Relaxed structures: Fm-3m LiCl(100) on Fm-3m K2PtCl6(100)

4 cells of LiCl(100) on 1 of K2PtCl6(100), with [01-1] along [011]; the film is strained by −5.0% and −5.0% in the plane and +3.8% along its normal. The learned potential PET-MAD placed the film on the substrate, for up to three pairs of terminations. DFT then relaxed up to 6 Å on each side of the interface, with the rest of the substrate held and the rest of the film rigid, and the same atoms of each slab alone.

The interface (56 Cl, 8 K, 32 Li and 4 Pt atoms), relaxed in r2SCAN+rVV10:
100
Lattice="6.8319 0 0 0 6.8319 0 0 0 53.76" pbc="T T F"
Cl 3.388 3.41 6.65
K 3.358 6.827 7.111
Cl 5.075 1.769 9.015
Pt 3.417 3.411 9.003
Cl 5.064 5.064 9.016
Cl 1.765 1.764 9.064
Cl 1.751 5.043 9.054
Cl 3.441 3.414 11.329
K 0.003 3.412 11.434
K 3.419 6.827 11.512
Cl 6.825 6.83 11.559
Pt 0 0 13.891
Cl 1.645 1.645 13.891
Cl 5.187 1.645 13.891
Cl 1.645 5.187 13.891
Cl 5.187 5.187 13.891
Cl 0 0 16.218
K 3.416 0 16.307
K 0 3.416 16.307
Cl 3.416 3.416 16.395
Cl 1.771 1.771 18.722
Cl 5.061 1.771 18.722
Pt 3.416 3.416 18.722
Cl 1.771 5.061 18.722
Cl 5.061 5.061 18.722
Cl 3.405 3.418 21.046
K 0.015 3.432 21.118
K 3.426 0.014 21.195
Cl 0.077 0.038 21.257
Cl 5.179 1.661 23.506
Cl 5.203 5.195 23.473
Pt 0.005 0.025 23.573
Cl 1.646 1.677 23.62
Cl 1.662 5.218 23.595
K 6.774 3.422 25.546
Cl 6.718 6.802 25.905
Li 0.146 0.726 28.395
Cl 1.824 2.495 28.444
Cl 5.276 2.5 28.459
Li 3.553 0.778 28.741
Cl 1.856 5.872 28.682
Cl 5.252 5.871 28.738
Li 3.548 4.169 28.803
Li 0.145 4.191 28.977
Li 1.844 5.917 31.206
Li 5.263 5.916 31.234
Cl 0.139 0.783 31.302
Cl 3.551 0.79 31.282
Li 1.836 2.457 31.338
Li 5.27 2.458 31.327
Cl 0.14 4.174 31.349
Cl 3.55 4.165 31.301
Li 0.137 0.769 33.946
Li 3.553 0.769 33.946
Cl 1.845 2.477 33.946
Cl 5.261 2.477 33.946
Li 0.137 4.185 33.946
Li 3.553 4.185 33.946
Cl 1.845 5.893 33.946
Cl 5.261 5.893 33.946
Cl 0.137 0.769 36.584
Cl 3.553 0.769 36.584
Li 1.845 2.477 36.584
Li 5.261 2.477 36.584
Cl 0.137 4.185 36.584
Cl 3.553 4.185 36.584
Li 1.845 5.893 36.584
Li 5.261 5.893 36.584
Li 0.137 0.769 39.221
Li 3.553 0.769 39.221
Cl 1.845 2.477 39.221
Cl 5.261 2.477 39.221
Li 0.137 4.185 39.221
Li 3.553 4.185 39.221
Cl 1.845 5.893 39.221
Cl 5.261 5.893 39.221
Cl 0.137 0.769 41.859
Cl 3.553 0.769 41.859
Li 1.845 2.477 41.859
Li 5.261 2.477 41.859
Cl 0.137 4.185 41.859
Cl 3.553 4.185 41.859
Li 1.845 5.893 41.859
Li 5.261 5.893 41.859
Li 0.136 0.769 44.546
Li 3.552 0.769 44.546
Cl 1.845 2.476 44.459
Cl 5.261 2.476 44.459
Li 0.136 4.186 44.546
Li 3.552 4.186 44.546
Cl 1.845 5.892 44.459
Cl 5.261 5.892 44.459
Li 1.847 2.476 46.924
Li 5.263 2.476 46.924
Li 1.847 5.892 46.924
Li 5.263 5.892 46.924
Cl 0.14 0.766 47.138
Cl 3.556 0.766 47.138
Cl 0.14 4.182 47.138
Cl 3.556 4.182 47.138

The strained slab of Fm-3m LiCl(100) alone (32 Cl and 32 Li atoms), relaxed in r2SCAN+rVV10:
64
Lattice="6.8319 0 0 0 6.8319 0 0 0 32" pbc="T T F"
Cl 1.842 2.48 6.759
Cl 5.26 2.481 6.756
Cl 1.852 5.896 6.761
Cl 5.265 5.898 6.756
Li 0.137 0.776 6.976
Li 3.559 0.773 6.979
Li 0.132 4.189 6.978
Li 3.55 4.185 6.975
Li 1.842 2.486 9.35
Li 5.263 2.489 9.349
Li 1.845 5.9 9.331
Li 5.261 5.905 9.345
Cl 0.14 0.777 9.44
Cl 3.557 0.773 9.442
Cl 0.14 4.192 9.443
Cl 3.556 4.19 9.442
Li 0.139 0.776 12.053
Li 3.555 0.776 12.053
Cl 1.847 2.484 12.053
Cl 5.263 2.484 12.053
Li 0.139 4.192 12.053
Li 3.555 4.192 12.053
Cl 1.847 5.9 12.053
Cl 5.263 5.9 12.053
Cl 0.139 0.776 14.69
Cl 3.555 0.776 14.69
Li 1.847 2.484 14.69
Li 5.263 2.484 14.69
Cl 0.139 4.192 14.69
Cl 3.555 4.192 14.69
Li 1.847 5.9 14.69
Li 5.263 5.9 14.69
Li 0.139 0.776 17.328
Li 3.555 0.776 17.328
Cl 1.847 2.484 17.328
Cl 5.263 2.484 17.328
Li 0.139 4.192 17.328
Li 3.555 4.192 17.328
Cl 1.847 5.9 17.328
Cl 5.263 5.9 17.328
Cl 0.139 0.776 19.965
Cl 3.555 0.776 19.965
Li 1.847 2.484 19.965
Li 5.263 2.484 19.965
Cl 0.139 4.192 19.965
Cl 3.555 4.192 19.965
Li 1.847 5.9 19.965
Li 5.263 5.9 19.965
Cl 1.846 2.482 22.566
Cl 5.262 2.482 22.566
Cl 1.846 5.898 22.566
Cl 5.262 5.898 22.566
Li 0.137 0.776 22.652
Li 3.553 0.776 22.652
Li 0.137 4.192 22.652
Li 3.553 4.192 22.652
Li 1.848 2.483 25.031
Li 5.264 2.483 25.031
Li 1.848 5.899 25.031
Li 5.264 5.899 25.031
Cl 0.141 0.772 25.244
Cl 3.557 0.772 25.244
Cl 0.141 4.188 25.244
Cl 3.557 4.188 25.244
